Relaxed surfaces of Mg4Te3Se (P-4m2)

Miller indices refer to the conventional cell with roughly a = 4.5 Å, c = 12.6 Å. A slab's termination, or an adsorbate's site, needn't be the most stable one. Unless it was free, the lattice is the bulk crystal's, which may come from another functional.

A (100) slab (12 Mg, 3 Se and 9 Te atoms), relaxed in r2SCAN+D3(BJ) with the first 8 atoms held:
24
Lattice="4.4654 0 0 0 12.5146 0 0 0 25.4834" pbc="T T F"
Te 0 0 11.625
Mg 2.233 1.644 11.625
Se 0 6.257 11.625
Mg 2.233 7.601 11.625
Te 2.233 3.282 13.858
Mg 0 4.914 13.858
Te 2.233 9.233 13.858
Mg 0 10.871 13.858
Te 0 12.35 6.898
Se 0 6.175 7.195
Mg 2.233 1.186 7.59
Mg 2.233 7.268 7.587
Mg 0 10.946 9.284
Te 2.233 3.256 9.379
Mg 0 4.901 9.399
Te 2.233 9.299 9.415
Se 0 6.342 15.989
Te 0 0.009 16.108
Mg 2.233 1.69 16.199
Mg 2.233 7.681 16.19
Mg 0 4.496 17.717
Mg 0 10.417 17.866
Te 2.233 3.2 18.512
Te 2.233 9.063 18.579

A (100) slab (20 Mg, 5 Se and 15 Te atoms), relaxed in r2SCAN+D3(BJ) with the first 16 atoms held:
40
Lattice="4.4654 0 0 0 12.5146 0 0 0 34.4142" pbc="T T F"
Te 2.233 3.282 13.858
Mg 0 4.914 13.858
Te 2.233 9.233 13.858
Mg 0 10.871 13.858
Te 0 0 16.091
Mg 2.233 1.644 16.091
Se 0 6.257 16.091
Mg 2.233 7.601 16.091
Te 2.233 3.282 18.323
Mg 0 4.914 18.323
Te 2.233 9.233 18.323
Mg 0 10.871 18.323
Te 0 0 20.556
Mg 2.233 1.644 20.556
Se 0 6.257 20.556
Mg 2.233 7.601 20.556
Te 0 12.372 6.868
Se 0 6.105 7.209
Mg 2.233 1.194 7.598
Mg 2.233 7.201 7.582
Mg 0 10.918 9.218
Te 2.233 3.226 9.43
Mg 0 4.867 9.434
Te 2.233 9.273 9.365
Se 0 6.265 11.639
Mg 2.233 7.629 11.613
Te 0 12.461 11.575
Mg 2.233 1.593 11.671
Mg 0 4.827 22.698
Te 2.233 9.242 22.809
Mg 0 10.89 22.793
Te 2.233 3.181 22.861
Se 0 6.279 24.83
Mg 2.233 7.605 25.082
Te 0 12.461 25.105
Mg 2.233 1.621 25.224
Mg 0 4.479 26.607
Mg 0 10.296 26.796
Te 2.233 3.219 27.469
Te 2.233 8.936 27.499
